Relaxed structures from a DFT study of the reaction SnH3* → SnH* + H2(g) (elimination from an adsorbed fragment; the group's H leaves with one of its own H atoms) at the two atoms of one dimer (Si-SnH3 and Si-H) on otherwise H-covered Si(001)-2×1

They can include metastable forms and reference structures, such as a clean host or a free molecule. Learned potentials proposed many of the starting structures, and made any amorphous part.

A slab (H50Si112Sn), relaxed in r2SCAN+rVV10 with the first 64 atoms held:
163
Lattice="15.3748 0 0 0 15.3748 0 0 0 25" pbc="T T F"
H 1.922 0.789 6
H 5.766 0.789 6
H 9.609 0.789 6
H 13.453 0.789 6
H 1.922 3.055 6
H 5.766 3.055 6
H 9.609 3.055 6
H 13.453 3.055 6
H 1.922 4.633 6
H 5.766 4.633 6
H 9.609 4.633 6
H 13.453 4.633 6
H 1.922 6.899 6
H 5.766 6.899 6
H 9.609 6.899 6
H 13.453 6.899 6
H 1.922 8.476 6
H 5.766 8.476 6
H 9.609 8.476 6
H 13.453 8.476 6
H 1.922 10.742 6
H 5.766 10.742 6
H 9.609 10.742 6
H 13.453 10.742 6
H 1.922 12.32 6
H 5.766 12.32 6
H 9.609 12.32 6
H 13.453 12.32 6
H 1.922 14.586 6
H 5.766 14.586 6
H 9.609 14.586 6
H 13.453 14.586 6
Si 1.922 1.922 6.968
Si 5.766 1.922 6.968
Si 9.609 1.922 6.968
Si 13.453 1.922 6.968
Si 1.922 5.766 6.968
Si 5.766 5.766 6.968
Si 9.609 5.766 6.968
Si 13.453 5.766 6.968
Si 1.922 9.609 6.968
Si 5.766 9.609 6.968
Si 9.609 9.609 6.968
Si 13.453 9.609 6.968
Si 1.922 13.453 6.968
Si 5.766 13.453 6.968
Si 9.609 13.453 6.968
Si 13.453 13.453 6.968
Si 0 1.922 8.327
Si 3.844 1.922 8.327
Si 7.687 1.922 8.327
Si 11.531 1.922 8.327
Si 0 5.766 8.327
Si 3.844 5.766 8.327
Si 7.687 5.766 8.327
Si 11.531 5.766 8.327
Si 0 9.609 8.327
Si 3.844 9.609 8.327
Si 7.687 9.609 8.327
Si 11.531 9.609 8.327
Si 0 13.453 8.327
Si 3.844 13.453 8.327
Si 7.687 13.453 8.327
Si 11.531 13.453 8.327
Si 3.876 0 9.684
Si 7.654 0 9.684
Si 11.564 0 9.684
Si 15.342 0 9.684
Si 3.877 3.844 9.684
Si 7.654 3.844 9.684
Si 11.565 3.843 9.683
Si 15.342 3.843 9.684
Si 3.876 7.687 9.684
Si 7.654 7.687 9.684
Si 11.563 7.687 9.684
Si 15.342 7.687 9.684
Si 3.877 11.531 9.685
Si 7.654 11.531 9.684
Si 11.565 11.531 9.683
Si 15.342 11.531 9.684
Si 1.922 0 10.958
Si 9.609 0 10.958
Si 1.922 3.844 10.958
Si 9.61 3.842 10.956
Si 1.922 7.687 10.959
Si 9.609 7.688 10.958
Si 1.922 11.531 10.958
Si 9.61 11.533 10.956
Si 5.765 0 11.126
Si 13.452 0 11.126
Si 5.765 3.845 11.127
Si 13.453 3.842 11.124
Si 5.765 7.688 11.126
Si 13.452 7.687 11.126
Si 5.766 11.53 11.128
Si 13.453 11.532 11.124
Si 1.921 1.922 12.274
Si 9.609 1.922 12.273
Si 1.922 5.765 12.274
Si 9.609 5.763 12.271
Si 1.922 9.609 12.275
Si 9.61 9.612 12.271
Si 1.922 13.453 12.274
Si 9.609 13.453 12.273
Si 5.764 1.922 12.527
Si 13.452 1.922 12.528
Si 5.764 5.767 12.53
Si 13.452 5.763 12.525
Si 5.765 9.607 12.53
Si 13.452 9.611 12.525
Si 5.765 13.453 12.528
Si 13.452 13.453 12.528
Si 0.109 1.922 13.768
Si 3.734 1.922 13.768
Si 7.796 1.921 13.765
Si 11.421 1.923 13.769
Si 0.107 5.764 13.765
Si 3.733 5.767 13.771
Si 7.799 5.766 13.764
Si 11.421 5.762 13.764
Si 0.107 9.611 13.765
Si 3.733 9.608 13.772
Si 7.8 9.609 13.765
Si 11.421 9.614 13.764
Si 0.109 13.453 13.767
Si 3.734 13.453 13.768
Si 7.796 13.453 13.766
Si 11.421 13.453 13.768
Si 0.717 0 14.987
Si 3.125 0 14.988
Si 8.404 0 14.986
Si 10.812 0 14.987
Si 0.717 3.844 14.987
Si 3.125 3.844 14.988
Si 8.401 3.843 14.986
Si 10.81 3.844 14.989
Si 0.709 7.687 14.982
Si 3.114 7.687 14.989
Si 8.407 7.687 14.991
Si 10.814 7.688 14.976
Si 0.717 11.531 14.987
Si 3.125 11.531 14.989
Si 8.403 11.531 14.987
Si 10.811 11.532 14.989
H 0.182 0 16.381
H 3.661 0 16.381
H 7.868 0 16.38
H 11.347 0.001 16.381
H 0.18 3.844 16.38
H 3.66 3.844 16.382
H 7.862 3.84 16.378
H 11.344 3.848 16.383
H 0.173 7.687 16.376
H 3.632 7.687 16.387
H 11.346 7.688 16.372
H 0.18 11.53 16.38
H 3.66 11.532 16.383
H 7.863 11.531 16.379
H 11.35 11.533 16.381
Sn 7.581 7.683 17.425
H 5.872 7.722 17.502
H 8.128 6.278 18.236
H 8.194 9.051 18.251

A slab (H48Si112Sn), relaxed in r2SCAN+rVV10 with the first 64 atoms held:
161
Lattice="15.3748 0 0 0 15.3748 0 0 0 25" pbc="T T F"
H 1.922 0.789 6
H 5.766 0.789 6
H 9.609 0.789 6
H 13.453 0.789 6
H 1.922 3.055 6
H 5.766 3.055 6
H 9.609 3.055 6
H 13.453 3.055 6
H 1.922 4.633 6
H 5.766 4.633 6
H 9.609 4.633 6
H 13.453 4.633 6
H 1.922 6.899 6
H 5.766 6.899 6
H 9.609 6.899 6
H 13.453 6.899 6
H 1.922 8.476 6
H 5.766 8.476 6
H 9.609 8.476 6
H 13.453 8.476 6
H 1.922 10.742 6
H 5.766 10.742 6
H 9.609 10.742 6
H 13.453 10.742 6
H 1.922 12.32 6
H 5.766 12.32 6
H 9.609 12.32 6
H 13.453 12.32 6
H 1.922 14.586 6
H 5.766 14.586 6
H 9.609 14.586 6
H 13.453 14.586 6
Si 1.922 1.922 6.968
Si 5.766 1.922 6.968
Si 9.609 1.922 6.968
Si 13.453 1.922 6.968
Si 1.922 5.766 6.968
Si 5.766 5.766 6.968
Si 9.609 5.766 6.968
Si 13.453 5.766 6.968
Si 1.922 9.609 6.968
Si 5.766 9.609 6.968
Si 9.609 9.609 6.968
Si 13.453 9.609 6.968
Si 1.922 13.453 6.968
Si 5.766 13.453 6.968
Si 9.609 13.453 6.968
Si 13.453 13.453 6.968
Si 0 1.922 8.327
Si 3.844 1.922 8.327
Si 7.687 1.922 8.327
Si 11.531 1.922 8.327
Si 0 5.766 8.327
Si 3.844 5.766 8.327
Si 7.687 5.766 8.327
Si 11.531 5.766 8.327
Si 0 9.609 8.327
Si 3.844 9.609 8.327
Si 7.687 9.609 8.327
Si 11.531 9.609 8.327
Si 0 13.453 8.327
Si 3.844 13.453 8.327
Si 7.687 13.453 8.327
Si 11.531 13.453 8.327
Si 3.874 -0.001 9.681
Si 7.654 0 9.682
Si 11.567 -0.001 9.681
Si 15.342 0 9.684
Si 3.876 3.845 9.684
Si 7.655 3.845 9.685
Si 11.565 3.846 9.685
Si 15.343 3.844 9.685
Si 3.875 7.686 9.684
Si 7.654 7.686 9.686
Si 11.56 7.685 9.688
Si 15.341 7.687 9.685
Si 3.876 11.531 9.683
Si 7.655 11.531 9.684
Si 11.566 11.532 9.681
Si 15.343 11.532 9.682
Si 1.922 0.001 10.958
Si 1.923 3.846 10.96
Si 9.609 3.846 10.962
Si 1.922 7.687 10.96
Si 9.604 7.684 10.969
Si 1.922 11.531 10.957
Si 9.612 11.531 10.954
Si 9.612 15.369 10.95
Si 13.454 0 11.126
Si 5.765 3.848 11.126
Si 13.454 3.844 11.126
Si 5.764 7.685 11.126
Si 13.451 7.687 11.128
Si 5.765 11.531 11.124
Si 13.454 11.534 11.122
Si 5.762 15.371 11.119
Si 1.922 1.923 12.274
Si 9.619 1.915 12.261
Si 1.928 5.767 12.28
Si 9.626 5.762 12.294
Si 1.921 9.61 12.274
Si 9.609 9.613 12.273
Si 1.921 13.453 12.273
Si 9.61 13.451 12.27
Si 5.755 1.919 12.514
Si 13.455 1.922 12.527
Si 5.766 5.768 12.536
Si 13.455 5.763 12.53
Si 5.758 9.608 12.524
Si 13.452 9.615 12.522
Si 5.764 13.453 12.525
Si 13.452 13.453 12.527
Si 7.793 1.908 13.729
Si 0.111 1.923 13.768
Si 3.734 1.923 13.768
Si 11.423 1.92 13.766
Si 0.111 5.765 13.768
Si 3.739 5.769 13.782
Si 7.798 5.794 13.782
Si 11.431 5.771 13.787
Si 0.106 9.612 13.764
Si 3.731 9.609 13.769
Si 7.791 9.608 13.751
Si 11.425 9.615 13.763
Si 0.108 13.453 13.767
Si 3.734 13.453 13.766
Si 7.796 13.453 13.762
Si 11.419 13.452 13.767
Si 0.718 0 14.986
Si 3.126 0 14.986
Si 8.403 0.004 14.976
Si 10.811 0 14.984
Si 0.721 3.844 14.989
Si 3.13 3.843 14.993
Si 8.41 3.809 14.963
Si 10.817 3.84 14.993
Si 0.711 7.69 14.983
Si 3.118 7.693 14.995
Si 10.818 7.703 14.992
Si 8.421 7.755 15.044
Si 0.717 11.532 14.986
Si 3.125 11.532 14.987
Si 8.399 11.528 14.978
Si 10.808 11.532 14.985
H 0.183 -0.001 16.38
H 7.86 0.017 16.367
H 11.342 0.001 16.379
H 7.875 3.681 16.353
H 0.185 3.843 16.382
H 3.663 3.836 16.387
H 11.33 3.825 16.394
H 0.174 7.69 16.377
H 3.639 7.702 16.393
H 11.375 7.707 16.377
H 0.182 11.531 16.379
H 3.661 11.532 16.381
H 7.862 11.526 16.372
H 11.34 11.533 16.38
H 3.662 15.373 16.379
Sn 7.026 6.414 16.764
H 8.546 5.872 17.504

A slab (H48Si112Sn), relaxed in r2SCAN+rVV10 with the first 64 atoms held:
161
Lattice="15.3748 0 0 0 15.3748 0 0 0 25" pbc="T T F"
H 1.922 0.789 6
H 5.766 0.789 6
H 9.609 0.789 6
H 13.453 0.789 6
H 1.922 3.055 6
H 5.766 3.055 6
H 9.609 3.055 6
H 13.453 3.055 6
H 1.922 4.633 6
H 5.766 4.633 6
H 9.609 4.633 6
H 13.453 4.633 6
H 1.922 6.899 6
H 5.766 6.899 6
H 9.609 6.899 6
H 13.453 6.899 6
H 1.922 8.476 6
H 5.766 8.476 6
H 9.609 8.476 6
H 13.453 8.476 6
H 1.922 10.742 6
H 5.766 10.742 6
H 9.609 10.742 6
H 13.453 10.742 6
H 1.922 12.32 6
H 5.766 12.32 6
H 9.609 12.32 6
H 13.453 12.32 6
H 1.922 14.586 6
H 5.766 14.586 6
H 9.609 14.586 6
H 13.453 14.586 6
Si 1.922 1.922 6.968
Si 5.766 1.922 6.968
Si 9.609 1.922 6.968
Si 13.453 1.922 6.968
Si 1.922 5.766 6.968
Si 5.766 5.766 6.968
Si 9.609 5.766 6.968
Si 13.453 5.766 6.968
Si 1.922 9.609 6.968
Si 5.766 9.609 6.968
Si 9.609 9.609 6.968
Si 13.453 9.609 6.968
Si 1.922 13.453 6.968
Si 5.766 13.453 6.968
Si 9.609 13.453 6.968
Si 13.453 13.453 6.968
Si 0 1.922 8.327
Si 3.844 1.922 8.327
Si 7.687 1.922 8.327
Si 11.531 1.922 8.327
Si 0 5.766 8.327
Si 3.844 5.766 8.327
Si 7.687 5.766 8.327
Si 11.531 5.766 8.327
Si 0 9.609 8.327
Si 3.844 9.609 8.327
Si 7.687 9.609 8.327
Si 11.531 9.609 8.327
Si 0 13.453 8.327
Si 3.844 13.453 8.327
Si 7.687 13.453 8.327
Si 11.531 13.453 8.327
Si 3.876 0 9.684
Si 7.655 0 9.684
Si 11.563 0 9.685
Si 15.341 0 9.685
Si 3.877 3.844 9.685
Si 7.652 3.843 9.681
Si 11.567 3.842 9.68
Si 15.343 3.843 9.684
Si 3.879 7.687 9.686
Si 7.656 7.687 9.688
Si 11.559 7.687 9.688
Si 15.34 7.687 9.686
Si 3.877 11.531 9.684
Si 7.652 11.533 9.68
Si 11.566 11.532 9.68
Si 15.344 11.531 9.683
Si 9.61 3.837 10.946
Si 9.609 11.538 10.945
Si 1.921 0 10.958
Si 9.609 0 10.96
Si 1.923 3.844 10.959
Si 1.922 7.687 10.959
Si 9.607 7.686 10.971
Si 1.923 11.531 10.959
Si 5.765 0 11.125
Si 13.451 0 11.127
Si 5.766 3.845 11.127
Si 13.454 3.841 11.125
Si 5.768 7.687 11.131
Si 13.449 7.687 11.128
Si 5.766 11.53 11.126
Si 13.454 11.534 11.123
Si 1.922 1.922 12.274
Si 9.609 1.924 12.272
Si 9.6 5.749 12.272
Si 1.923 5.766 12.275
Si 1.923 9.609 12.275
Si 9.598 9.626 12.268
Si 1.921 13.453 12.274
Si 9.607 13.451 12.272
Si 5.766 1.922 12.526
Si 13.451 1.922 12.53
Si 5.771 5.764 12.534
Si 13.455 5.762 12.529
Si 5.77 9.611 12.532
Si 13.456 9.613 12.525
Si 5.765 13.453 12.526
Si 13.452 13.452 12.529
Si 0.109 1.922 13.768
Si 3.735 1.922 13.767
Si 7.796 1.925 13.765
Si 11.419 1.924 13.769
Si 11.417 5.723 13.762
Si 0.11 5.764 13.77
Si 3.736 5.766 13.769
Si 7.802 5.757 13.78
Si 0.11 9.61 13.769
Si 3.736 9.609 13.768
Si 7.8 9.614 13.775
Si 11.418 9.646 13.754
Si 0.109 13.453 13.768
Si 3.735 13.453 13.767
Si 7.795 13.454 13.766
Si 11.419 13.453 13.768
Si 10.749 7.688 14.858
Si 0.718 0 14.988
Si 3.126 0 14.987
Si 8.402 0.002 14.982
Si 10.81 0.001 14.985
Si 0.719 3.842 14.989
Si 3.127 3.843 14.988
Si 8.394 3.836 15.007
Si 10.799 3.828 15.013
Si 0.718 7.688 14.988
Si 3.126 7.688 14.988
Si 8.34 7.69 15.013
Si 0.718 11.532 14.988
Si 3.127 11.531 14.987
Si 8.394 11.537 14.996
Si 10.801 11.543 15.002
H 11.217 7.727 16.336
H 0.183 0 16.382
H 3.661 0 16.381
H 7.866 0.001 16.376
H 11.344 0 16.379
H 0.183 3.843 16.382
H 3.663 3.843 16.381
H 7.845 3.816 16.394
H 11.355 3.831 16.398
H 0.182 7.688 16.382
H 3.66 7.688 16.382
H 0.182 11.531 16.382
H 3.662 11.532 16.381
H 7.859 11.542 16.39
H 11.348 11.534 16.391
H 9.424 6.011 17.343
Sn 9.244 7.776 17.48
